Relaxed structures: Pbam Ca2SnO4(111) on I4/mcm AgAuF4(101)

1 cell of Ca2SnO4(111) on 2 of AgAuF4(101), with [10-1] along [1-1-1]; the film is strained by +3.1% and −0.4% in the plane and −1.0% along its normal. The learned potential PET-MAD placed the film on the substrate, for up to three pairs of terminations. DFT then relaxed up to 6 Å on each side of the interface, with the rest of the substrate held and the rest of the film rigid, and the same atoms of each slab alone.

The interface (20 Ag, 20 Au, 28 Ca, 80 F, 56 O and 14 Sn atoms), relaxed in r2SCAN+rVV10:
218
Lattice="2.8116 6.0894 0 -8.4349 6.0894 0 0 0 60.48" pbc="T T F"
F -4.515 5.932 7.642
F -4.556 3.489 8.824
Au -5.535 5.15 9.03
F -6.518 6.805 9.292
F -1.239 1.208 9.983
F -3.776 7.201 10.119
Ag -2.948 2.689 10.227
Ag -5.597 8.77 10.252
F -3.827 10.412 10.445
F 1.744 4.805 11.177
F -3.679 4.741 11.316
Au -0.147 0.427 11.39
F 0.798 2.126 11.616
Au -2.783 6.441 11.569
F -1.874 8.133 11.831
F -1.893 2.547 12.52
F -4.676 8.577 12.535
Ag -5.685 4.155 12.729
Ag 0.029 4.105 12.785
F -7.523 5.782 12.86
F -1.77 5.68 13.046
F -4.697 6.143 13.821
F 0.963 6.199 13.818
Au -5.644 7.833 14.046
Au -0.024 7.868 14.049
F -3.819 3.446 14.268
F -6.583 9.524 14.281
F -0.983 3.865 15.048
F -3.795 9.954 15.048
Ag -2.812 5.487 15.312
Ag -5.623 11.576 15.312
F -6.606 7.109 15.576
F -0.983 7.109 15.576
F -0.983 1.41 16.326
F -3.795 7.5 16.326
Au 0 3.091 16.559
Au -2.812 9.181 16.559
F -4.64 4.773 16.793
F 0.983 4.773 16.793
F -1.828 5.163 17.542
F -4.64 11.252 17.542
Ag -5.623 6.785 17.806
Ag 0 6.785 17.806
F 0.983 2.318 18.07
F -1.828 8.408 18.07
F -1.828 2.708 18.82
F -4.64 8.798 18.82
Au -2.812 4.39 19.053
Au -5.623 10.479 19.053
F -3.795 6.071 19.287
F 1.828 6.071 19.287
F -6.606 6.461 20.036
F -0.983 6.461 20.036
Ag 0 1.994 20.3
Ag -2.812 8.083 20.3
F -3.795 3.616 20.564
F -6.606 9.706 20.564
F -0.983 4.006 21.314
F -3.795 10.096 21.314
Au -5.623 5.688 21.547
Au 0 5.688 21.547
F -4.64 7.369 21.781
F 0.983 7.369 21.781
F -7.452 7.759 22.53
F -1.828 7.759 22.53
Ag -2.812 3.292 22.794
Ag -5.623 9.382 22.794
F -4.64 4.915 23.058
F 0.983 4.915 23.058
F -1.828 5.305 23.808
F -4.64 11.394 23.808
Au 0 0.897 24.041
Au -2.812 6.986 24.041
F -0.983 2.578 24.275
F -3.795 8.667 24.275
F -3.795 2.968 25.024
F -6.606 9.057 25.024
Ag -5.623 4.59 25.288
Ag 0 4.59 25.288
F -3.795 6.213 25.552
F 1.828 6.213 25.552
F -6.606 6.603 26.302
F -0.983 6.603 26.302
Au -2.812 2.195 26.535
Au -5.623 8.284 26.535
F -1.828 3.876 26.769
F -4.64 9.965 26.769
F -4.64 4.266 27.518
F 0.983 4.266 27.518
Ag -2.812 5.889 27.782
Ag -5.623 11.978 27.782
F -1.828 1.421 28.046
F -4.64 7.511 28.046
F -7.539 7.959 28.807
F -1.783 7.932 28.878
Au -0.069 3.559 28.999
Au -2.766 9.605 29.056
F -6.59 5.166 29.197
F -0.998 5.26 29.226
F 1.72 5.655 30.058
Ag -5.612 7.187 30.137
F -1.187 2.842 30.446
F -3.619 5.349 30.459
Ag -0.096 7.207 30.453
F -3.684 8.866 30.589
F 1.494 3.291 31.413
F -7.381 6.366 31.534
Au -5.736 10.909 31.539
F -3.712 3.024 31.948
Au -2.715 4.725 32.071
F -1.641 6.372 32.162
F -5.012 7.332 32.27
Ag -0.303 2.197 32.475
Ag -2.932 8.421 32.968
F -4.763 10.114 32.997
F -5.235 5.076 33.595
F -1.758 4.094 33.734
F -0.44 0.532 33.858
Au -5.974 6.881 33.936
F -6.797 8.672 34.152
O -3.904 8.046 34.952
Ca 0.099 4.841 35.188
Ca -3.288 10.229 35.545
O -6.72 6.519 35.742
O 0.499 7.091 35.741
Sn -0.36 0.69 35.973
O 2.177 4.797 35.952
Ca -2.719 3.245 36.139
O -4.192 5.042 36.143
Sn -3.089 6.709 36.199
O -0.054 2.744 36.385
Ca -5.933 8.798 36.455
O -1.604 5.407 36.641
O -1.913 8.334 36.831
O -4.155 10.042 37.651
Ca -0.116 6.722 37.927
O -4.071 7.095 37.953
O -0.396 0.59 38.072
Ca -6.058 6.039 38.221
O -2.201 2.862 38.4
Sn -0.19 2.625 38.563
O -6.619 8.455 38.634
Sn -2.945 8.722 38.625
Ca -2.653 5.123 38.864
O 0.041 4.676 39.137
Ca -5.885 10.658 39.137
O -4.725 4.284 39.45
O -1.735 7.306 39.488
O -7.028 5.84 40.356
O -4.045 8.886 40.396
Ca -2.917 2.505 40.598
O -0.42 2.388 40.668
Ca -6.129 7.979 40.942
O -2.198 4.712 41.102
Sn -5.813 4.463 41.251
Sn -0.189 4.463 41.251
O 1.82 4.215 41.4
Ca -2.683 7.035 41.559
O 0.041 6.538 41.834
Ca -0.275 0.331 41.904
O -4.769 6.129 42.107
O -1.784 9.177 42.147
O -7.065 7.692 43.054
O -4.081 10.739 43.094
Ca -2.954 4.358 43.296
O -0.456 4.24 43.366
Ca -6.165 9.832 43.64
O -2.235 6.564 43.8
Sn -5.849 6.315 43.95
Sn -0.226 6.315 43.949
O 1.783 6.067 44.099
Ca -2.72 8.888 44.258
O -2.807 2.301 44.532
Ca -0.311 2.184 44.602
O -4.632 4.94 44.846
O -4.806 7.981 44.805
O 1.333 3.455 45.753
O -6.929 6.502 45.792
Ca -2.99 6.21 45.995
O -0.493 6.093 46.065
Ca 2.233 5.595 46.338
O -2.271 8.416 46.499
Sn -5.886 8.167 46.648
Sn -0.262 8.167 46.648
O -1.065 1.83 46.797
Ca -5.568 4.651 46.956
O -2.844 4.154 47.231
Ca -0.348 4.036 47.301
O -4.669 6.792 47.544
O -4.842 9.834 47.504
O 1.288 5.317 48.399
O -6.983 8.363 48.46
Ca -3.026 8.101 48.721
O -0.497 7.938 48.77
Ca -0.626 1.376 49.033
O -5.081 4.178 49.243
Sn -3.085 3.895 49.328
Sn -5.939 10.02 49.319
O -1.08 3.653 49.51
Ca -5.61 6.55 49.635
O -2.778 5.977 49.76
O -7.667 5.648 50.014
Ca -0.301 5.843 49.98
O -4.74 8.672 50.253
O 1.392 4.304 51.054
O 1.18 7.171 51.276
O -3.266 3.749 51.51
Ca -3.056 10.006 51.53
Ca -0.534 3.283 51.751
Sn -3.073 5.908 51.791
Sn 2.698 5.883 51.873
O -5.038 6.055 51.87
O -1.152 5.548 52.255
O -2.814 7.857 52.364
Ca -5.559 8.316 52.438
O -7.687 7.61 52.466
Ca -0.611 7.761 52.553
O -4.889 10.49 52.847

The strained slab of Pbam Ca2SnO4(111) alone (28 Ca, 56 O and 14 Sn atoms), relaxed in r2SCAN+rVV10:
98
Lattice="2.8116 6.0894 0 -8.4349 6.0894 0 0 0 32" pbc="T T F"
O -3.999 8.236 7.099
Ca 0.17 4.87 7.403
O -4.029 5.037 7.518
Ca -3.338 10.415 7.524
O -6.064 10.876 7.595
O 0.71 7.083 7.699
O -6.661 6.585 8.08
Sn -3.147 6.762 8.078
Sn -0.184 0.648 8.158
Ca -2.735 3.261 8.204
O 0.007 2.8 8.441
Ca -5.818 8.722 8.438
O -1.632 5.469 8.659
O -1.843 8.325 8.895
O -4.145 10.054 9.698
O -4.032 7 9.927
Ca -0.149 6.79 9.962
O -0.479 0.57 10.182
Ca -6.083 6.089 10.31
O -2.182 2.893 10.438
Sn -0.176 2.652 10.624
Sn -2.944 8.708 10.635
O -6.614 8.463 10.708
Ca -2.634 5.169 10.916
O 0.044 4.699 11.174
Ca -5.854 10.629 11.237
O -4.714 4.276 11.486
O -1.736 7.319 11.547
O -7.026 5.85 12.406
O -4.042 8.896 12.446
Ca -2.915 2.515 12.648
O -0.417 2.398 12.718
Ca -6.127 7.989 12.992
O -2.196 4.722 13.152
Sn -5.81 4.473 13.302
Sn -0.187 4.473 13.301
O 1.822 4.225 13.451
Ca -2.681 7.045 13.61
O 0.043 6.548 13.884
Ca -0.272 0.341 13.954
O -4.766 6.139 14.157
O -1.782 9.187 14.198
O -7.062 7.702 15.105
O -4.079 10.749 15.144
Ca -2.951 4.368 15.347
O -0.454 4.25 15.417
Ca -6.163 9.842 15.69
O -2.232 6.574 15.851
Sn -5.847 6.325 16
Sn -0.223 6.325 15.999
O 1.786 6.077 16.149
Ca -2.717 8.898 16.308
O -2.805 2.311 16.583
Ca -0.309 2.194 16.652
O -4.63 4.95 16.896
O -4.803 7.991 16.855
O 1.336 3.465 17.803
O -6.927 6.512 17.843
Ca -2.988 6.22 18.045
O -0.49 6.103 18.115
Ca 2.235 5.605 18.389
O -2.269 8.427 18.549
Sn -5.883 8.177 18.698
Sn -0.26 8.177 18.698
O -1.062 1.84 18.848
Ca -5.566 4.661 19.006
O -2.841 4.164 19.281
Ca -0.345 4.046 19.351
O -4.666 6.802 19.595
O -4.84 9.844 19.554
O 1.291 5.327 20.449
O -6.98 8.373 20.51
O -0.495 7.948 20.821
Ca -3.024 8.111 20.771
Ca -0.623 1.386 21.084
O -5.078 4.188 21.294
Sn -3.083 3.905 21.378
Sn -5.937 10.03 21.369
O -1.077 3.663 21.561
Ca -5.607 6.559 21.686
O -2.775 5.987 21.811
Ca -0.299 5.853 22.03
O -7.665 5.658 22.064
O -4.737 8.682 22.303
O 1.394 4.314 23.105
O 1.182 7.181 23.326
O -3.264 3.759 23.561
Ca -3.053 10.016 23.58
Ca -0.531 3.293 23.801
Sn -3.071 5.918 23.842
Sn 2.7 5.893 23.924
O -5.035 6.065 23.92
O -1.15 5.559 24.306
O -2.811 7.867 24.414
O -7.685 7.62 24.516
Ca -5.557 8.326 24.489
Ca -0.608 7.771 24.603
O -4.886 10.5 24.897
